Relaxed crystal structures

Zn3O2(CO3) (P63/mmc), relaxed in r2SCAN+rVV10:
{"group": "P6_3/mmc", "cell": {"a": 6.455, "c": 5.693}, "sites": [["Zn", "6h", 0.8342, 0.6684, 0.25], ["C", "2c", "1/3", "2/3", 0.25], ["O", "2b", 0, 0, 0.25], ["O", "2d", "1/3", "2/3", 0.75], ["O", "6h", 0.219, 0.438, 0.25]]}

Zn3O2(CO3) (Pmn21), relaxed in r2SCAN+rVV10:
{"group": "Pmn2_1", "cell": {"a": 3.235, "b": 12.067, "c": 5.384}, "sites": [["Zn", "2a", 0, 0.0561, 0.1074], ["O", "2a", 0, 0.0193, 0.4655], ["Zn", "2a", 0, 0.164, 0.6162], ["O", "2a", 0, 0.2039, 0.9619], ["Zn", "2a", 0, 0.6996, 0.5], ["O", "2a", 0, 0.767, 0.9636], ["C", "2a", 0, 0.6531, 0.9832], ["O", "2a", 0, 0.6009, 0.7818], ["O", "2a", 0, 0.6105, 0.1948]]}

Zn3O2(CO3) (C2), relaxed in r2SCAN+rVV10:
{"group": "C2", "cell": {"a": 10.349, "b": 4.637, "c": 5.523, "beta": 119.66}, "sites": [["Zn", "2a", 0, 0, 0], ["Zn", "4c", 0.8413, 0.5957, 0.1726], ["O", "4c", 0.1894, 0.8396, 0.1273], ["O", "4c", 0, 0.2682, 0.2994], ["C", "2b", 0, 0.1272, 0.5], ["O", "2b", 0, 0.8484, 0.5]]}

Zn3O2(CO3) (C2), no spin, relaxed in r2SCAN+rVV10:
{"group": "C2", "cell": {"a": 10.946, "b": 5.123, "c": 6.835, "beta": 105.55}, "sites": [["Zn", "4c", -0.0032, 0, 0.2462], ["Zn", "4c", 0.2502, 0.3582, 0.8915], ["Zn", "4c", 0.2477, 0.3716, 0.4036], ["C", "2a", 0, 0.5038, 0], ["C", "2b", 0, 0.4764, 0.5], ["O", "2a", 0, 0.7573, 0], ["O", "2b", 0, 0.2242, 0.5], ["O", "4c", 0.0638, 0.3775, 0.9014], ["O", "4c", 0.0806, 0.6026, 0.4312], ["O", "4c", 0.1945, 0.9887, 0.8268], ["O", "4c", 0.1853, 0.0211, 0.3179]]}

Zn3O2(CO3) (P21), relaxed in r2SCAN+rVV10:
{"group": "P2_1", "cell": {"a": 22.023, "b": 4.867, "c": 6.887, "beta": 84.87}, "sites": [["Zn", "2a", 0.0619, -0.0054, 0.0326], ["Zn", "2a", 0.061, 0, 0.5335], ["C", "2a", 0.0635, 0.4947, 0.2784], ["O", "2a", 0.063, 0.2287, 0.2804], ["O", "2a", 0.0997, 0.6256, 0.1557], ["O", "2a", 0.0274, 0.6296, 0.4007], ["C", "2a", 0.0634, 0.4997, 0.7796], ["O", "2a", 0.0626, 0.7655, 0.7817], ["O", "2a", 0.0995, 0.369, 0.6565], ["O", "2a", 0.0273, 0.3638, 0.9013], ["Zn", "2a", 0.1922, 0.4874, 0.083], ["Zn", "2a", 0.1914, 0.4962, 0.5847], ["C", "2a", 0.1844, 0.0017, 0.3384], ["O", "2a", 0.1885, 0.2663, 0.337], ["O", "2a", 0.2166, 0.862, 0.2108], ["O", "2a", 0.1502, 0.8722, 0.467], ["C", "2a", 0.1863, -0.0087, 0.8346], ["O", "2a", 0.188, 0.7269, 0.8361], ["O", "2a", 0.2209, 0.1238, 0.7073], ["O", "2a", 0.1521, 0.1279, 0.9598], ["O", "2a", 0.2873, 0.4941, 0.0499], ["O", "2a", 0.286, 0.5376, 0.5516], ["Zn", "2a", 0.3002, 0.9062, 0.0688], ["Zn", "2a", 0.2969, 0.9314, 0.5715], ["O", "2a", 0.3333, 0.0226, 0.3114], ["O", "2a", 0.3347, 0.0132, 0.8125], ["Zn", "2a", 0.3253, 0.4278, 0.2953], ["Zn", "2a", 0.3259, 0.4227, 0.7894], ["O", "2a", 0.4148, 0.5154, 0.2716], ["O", "2a", 0.4151, 0.5118, 0.7707], ["Zn", "2a", 0.4203, 0.9228, 0.2772], ["Zn", "2a", 0.4214, 0.9192, 0.7763], ["O", "2a", 0.4585, 0.0138, 0.0165], ["O", "2a", 0.4584, 0.0149, 0.5156], ["Zn", "2a", 0.4536, 0.4217, 0.0109], ["Zn", "2a", 0.454, 0.4229, 0.5101]]}

Zn3O2(CO3) (C2), relaxed in r2SCAN+rVV10:
{"group": "C2", "cell": {"a": 10.224, "b": 4.623, "c": 27.96, "beta": 84.06}, "sites": [["C", "2a", 0, 0, 0], ["O", "2a", 0, 0.7226, 0], ["O", "4c", 0.0175, 0.1397, 0.0386], ["C", "4c", 0.2809, 0.0002, 0.0698], ["O", "4c", 0.2813, 0.2786, 0.0691], ["O", "4c", 0.2985, 0.8642, 0.1083], ["O", "4c", 0.2628, 0.861, 0.0311], ["C", "4c", 0.563, -0.0012, 0.1417], ["O", "4c", 0.5669, 0.721, 0.1421], ["O", "4c", 0.5792, 0.141, 0.1805], ["O", "4c", 0.5451, 0.1341, 0.103], ["C", "4c", 0.8355, 0.0223, 0.2043], ["O", "4c", 0.849, 0.2955, 0.2035], ["O", "4c", 0.8291, 0.8904, 0.2453], ["O", "4c", 0.8243, 0.8703, 0.1668], ["Zn", "4c", 0.1423, 0.501, 0.0351], ["Zn", "4c", 0.4226, 0.5035, 0.1033], ["Zn", "4c", 0.6991, 0.5101, 0.1795], ["Zn", "4c", 0.9895, 0.6374, 0.2491], ["Zn", "4c", 0.2591, 0.7204, 0.2904], ["Zn", "4c", 0.564, 0.6718, 0.3176], ["Zn", "4c", 0.8484, 0.6923, 0.3571], ["Zn", "4c", 0.1344, 0.6841, 0.3937], ["Zn", "4c", 0.4246, 0.6863, 0.4276], ["Zn", "4c", 0.712, 0.684, 0.4644], ["Zn", "2b", 0, 0.6876, 0.5], ["O", "4c", 0.1204, 0.9284, 0.2619], ["O", "4c", 0.4168, 0.926, 0.3046], ["O", "4c", 0.7003, 0.9314, 0.3399], ["O", "4c", 0.9939, 0.9349, 0.3739], ["O", "4c", 0.2799, 0.934, 0.4102], ["O", "4c", 0.5675, 0.9317, 0.4469], ["O", "4c", 0.8562, 0.934, 0.4816]]}

Zn3O2(CO3) (P1), relaxed in r2SCAN+rVV10:
{"group": "P1", "cell": {"a": 5.632, "b": 4.621, "c": 31.764, "alpha": 90.04, "beta": 86.93, "gamma": 65.39}, "sites": [["C", "1a", 0, 0, 0], ["O", "1a", 0.0001, 0.722, -0.0004], ["O", "1a", 0.0445, 0.1153, 0.0337], ["O", "1a", 0.9548, 0.1628, 0.966], ["C", "1a", 0.4219, 0.2905, 0.9397], ["O", "1a", 0.4221, 0.5684, 0.9398], ["O", "1a", 0.3772, 0.1751, 0.9059], ["O", "1a", 0.4666, 0.1288, 0.9736], ["C", "1a", 0.8408, 0.5802, 0.8755], ["O", "1a", 0.8346, 0.305, 0.8752], ["O", "1a", 0.7988, 0.7433, 0.8415], ["O", "1a", 0.885, 0.6929, 0.9095], ["C", "1a", 0.2824, 0.8808, 0.8205], ["O", "1a", 0.2591, 0.1667, 0.821], ["O", "1a", 0.2838, 0.7457, 0.7849], ["O", "1a", 0.3118, 0.7167, 0.8539], ["C", "1a", 0.5822, 0.7078, 0.0618], ["O", "1a", 0.5828, 0.9854, 0.0621], ["O", "1a", 0.6267, 0.5454, 0.0957], ["O", "1a", 0.5369, 0.5927, 0.028], ["C", "1a", 0.1611, 0.4176, 0.1226], ["O", "1a", 0.1602, 0.1389, 0.1217], ["O", "1a", 0.2083, 0.5276, 0.1562], ["O", "1a", 0.114, 0.5809, 0.0885], ["C", "1a", 0.7428, 0.1294, 0.1863], ["O", "1a", 0.7421, 0.4098, 0.186], ["O", "1a", 0.7838, 0.9769, 0.2211], ["O", "1a", 0.7011, 0.0102, 0.1527], ["C", "1a", 0.3314, 0.8064, 0.2392], ["O", "1a", 0.3168, 0.5344, 0.2407], ["O", "1a", 0.4323, 0.8768, 0.27], ["O", "1a", 0.2554, 0.99, 0.2081], ["Zn", "1a", 0.7093, 0.6468, 0.9696], ["Zn", "1a", 0.1279, 0.9396, 0.9096], ["Zn", "1a", 0.5504, 0.2299, 0.8464], ["Zn", "1a", 0.2897, 0.3552, 0.0315], ["Zn", "1a", 0.8717, 0.0607, 0.0931], ["Zn", "1a", 0.4468, 0.7737, 0.1519], ["Zn", "1a", 0.0073, 0.4797, 0.2217], ["Zn", "1a", 0.9668, 0.6472, 0.7805], ["Zn", "1a", 0.4177, -0.0027, 0.7436], ["Zn", "1a", 0.8031, 0.2583, 0.7194], ["Zn", "1a", 0.2214, 0.567, 0.6856], ["Zn", "1a", 0.642, 0.8495, 0.6533], ["Zn", "1a", 0.0541, 0.1459, 0.6232], ["Zn", "1a", 0.4694, 0.4368, 0.5916], ["Zn", "1a", 0.8867, 0.7311, 0.5599], ["Zn", "1a", 0.302, 0.0208, 0.5285], ["Zn", "1a", 0.7163, 0.317, 0.4976], ["Zn", "1a", 0.1322, 0.6064, 0.4661], ["Zn", "1a", 0.5508, 0.9015, 0.4339], ["Zn", "1a", 0.96, 0.1888, 0.4033], ["Zn", "1a", 0.3805, 0.4997, 0.3743], ["Zn", "1a", 0.7951, 0.7536, 0.335], ["Zn", "1a", 0.1896, 0.1238, 0.3168], ["Zn", "1a", 0.6312, 0.2753, 0.2753], ["O", "1a", 0.7025, 0.0605, 0.7669], ["O", "1a", 0.098, 0.3651, 0.7317], ["O", "1a", 0.5209, 0.656, 0.7], ["O", "1a", 0.9281, 0.9571, 0.6698], ["O", "1a", 0.3458, 0.2472, 0.6385], ["O", "1a", 0.7627, 0.5375, 0.6061], ["O", "1a", 0.1778, 0.8323, 0.5755], ["O", "1a", 0.5922, 0.1244, 0.544], ["O", "1a", 1.009, 0.4161, 0.5127], ["O", "1a", 0.425, 0.7094, 0.4806], ["O", "1a", 0.8397, 0.0023, 0.4503], ["O", "1a", 0.2521, 0.2929, 0.4187], ["O", "1a", 0.6796, 0.5897, 0.3863], ["O", "1a", 0.0782, 0.8718, 0.3551], ["O", "1a", 0.5071, 0.179, 0.3293], ["O", "1a", 0.9044, 0.428, 0.2866]]}

Zn3O2(CO3) (Pbam), relaxed in r2SCAN+rVV10:
{"group": "Pbam", "cell": {"a": 9.498, "b": 12.263, "c": 3.059}, "sites": [["Zn", "2a", 0, 0, 0], ["Zn", "2d", 0, 0.5, 0.5], ["Zn", "4g", 0.0021, 0.2729, 0], ["Zn", "4h", 0.2417, 0.119, 0.5], ["C", "4h", 0.2736, 0.3634, 0.5], ["O", "4h", 0.3405, 0.4543, 0.5], ["O", "4h", 0.3424, 0.2733, 0.5], ["O", "4h", 0.1389, 0.3615, 0.5], ["O", "4g", 0.3992, 0.0901, 0], ["O", "4g", 0.1002, 0.1384, 0]]}

Zn3O2(CO3) (P2/m), relaxed in r2SCAN+rVV10:
{"group": "P2/m", "cell": {"a": 10.557, "b": 3.053, "c": 5.544, "beta": 86.03}, "sites": [["Zn", "1a", 0, 0, 0], ["Zn", "1f", 0, 0.5, 0.5], ["Zn", "1e", 0.5, 0.5, 0], ["Zn", "1h", 0.5, 0.5, 0.5], ["Zn", "2m", 0.268, 0, 0.2777], ["O", "2m", 0.09, 0, 0.2959], ["O", "2m", 0.4537, 0, 0.2568], ["C", "2n", 0.2395, 0.5, 0.7856], ["O", "2n", 0.1178, 0.5, 0.804], ["O", "2n", 0.3011, 0.5, 0.9771], ["O", "2n", 0.2989, 0.5, 0.5759]]}

Zn3O2(CO3) (Cm), no spin, relaxed in r2SCAN+rVV10:
{"group": "Cm", "cell": {"a": 21.844, "b": 3.174, "c": 5.417, "beta": 86.17}, "sites": [["Zn", "2a", 0, 0, 0], ["Zn", "2a", 0.4977, 0, 0.5004], ["Zn", "2a", 0.1277, 0, 0.2975], ["Zn", "2a", 0.8698, 0, 0.7395], ["O", "2a", 0.0418, 0, 0.3018], ["O", "2a", 0.9556, 0, 0.7035], ["C", "2a", 0.6147, 0, 0.7849], ["C", "2a", 0.3832, 0, 0.2113], ["O", "2a", 0.5558, 0, 0.8027], ["O", "2a", 0.442, 0, 0.1896], ["O", "2a", 0.6433, 0, 0.9853], ["O", "2a", 0.3515, 0, 0.0203], ["O", "2a", 0.6447, 0, 0.5734], ["O", "2a", 0.356, 0, 0.4298], ["O", "2a", 0.2187, 0, 0.2391], ["Zn", "2a", 0.2621, 0, 0.5296], ["O", "2a", 0.7793, 0, 0.722], ["Zn", "2a", 0.7367, 0, 0.0377]]}

MgZn2O2(CO3) (Cm), no spin, relaxed in r2SCAN+rVV10:
{"group": "Cm", "cell": {"a": 21.231, "b": 3.179, "c": 5.567, "beta": 85.96}, "sites": [["Zn", "2a", 0, 0, 0], ["Zn", "2a", 0.4983, 0, 0.5003], ["Zn", "2a", 0.1298, 0, 0.2905], ["Zn", "2a", 0.8683, 0, 0.7343], ["O", "2a", 0.0421, 0, 0.2998], ["O", "2a", 0.9559, 0, 0.704], ["C", "2a", 0.6176, 0, 0.7853], ["C", "2a", 0.3808, 0, 0.212], ["O", "2a", 0.5567, 0, 0.8034], ["O", "2a", 0.4415, 0, 0.1905], ["O", "2a", 0.6474, 0, 0.9779], ["O", "2a", 0.3486, 0, 0.0249], ["O", "2a", 0.6481, 0, 0.5779], ["O", "2a", 0.3523, 0, 0.4231], ["O", "2a", 0.2206, 0, 0.2433], ["Mg", "2a", 0.2582, 0, 0.5463], ["O", "2a", 0.7778, 0, 0.7269], ["Mg", "2a", 0.741, 0, 0.0518]]}

Zn3O2(CO3) (C2), no spin, relaxed in r2SCAN+rVV10:
{"group": "C2", "cell": {"a": 10.222, "b": 4.643, "c": 12.305, "beta": 105.1}, "sites": [["C", "2a", 0, 0, 0], ["O", "2a", 0, 0.7236, 0], ["O", "4c", 0.0581, 0.1386, 0.0902], ["C", "4c", 0.3404, 0.034, 0.1492], ["O", "4c", 0.3561, 0.3064, 0.1507], ["O", "4c", 0.3708, 0.8993, 0.2455], ["O", "4c", 0.2931, 0.886, 0.0611], ["Zn", "4c", 0.178, 0.5249, 0.0992], ["Zn", "4c", 0.5313, 0.6408, 0.248], ["Zn", "4c", 0.8454, 0.7335, 0.3483], ["Zn", "4c", 0.1776, 0.6834, 0.405], ["Zn", "2b", 0, 0.2153, 0.5], ["O", "4c", 0.676, 0.939, 0.2746], ["O", "4c", 0.018, 0.9389, 0.3812], ["O", "4c", 0.3333, 0.9465, 0.4636]]}

Zn3O2(CO3) (P21), relaxed in r2SCAN+rVV10:
{"group": "P2_1", "cell": {"a": 3.149, "b": 12.151, "c": 9.801, "beta": 100.35}, "sites": [["Zn", "2a", 0.0026, 0, 0.2505], ["Zn", "2a", 0.1636, 0.7461, 0.2445], ["Zn", "2a", 0.1569, 0.467, 0.2371], ["Zn", "2a", 0.2104, 0.3563, 0.5155], ["Zn", "2a", 0.3487, 0.725, 0.7264], ["Zn", "2a", 0.4629, 0.1042, 0.9836], ["C", "2a", 0.1543, 0.1006, 0.5504], ["C", "2a", 0.5229, 0.3452, 0.0047], ["O", "2a", 0.0787, 0.6008, 0.5695], ["O", "2a", 0.0986, 0.6119, 0.1419], ["O", "2a", 0.1892, 0.3181, 0.3231], ["O", "2a", 0.221, 0.8756, 0.3656], ["O", "2a", 0.3522, 0.3471, 0.8754], ["O", "2a", 0.2517, 0.0085, 0.6151], ["O", "2a", 0.279, 0.1925, 0.6107], ["O", "2a", 0.3125, 0.7574, 0.9384], ["O", "2a", 0.4605, 0.9336, 0.9209], ["O", "2a", 0.4631, 0.0792, 0.1814]]}
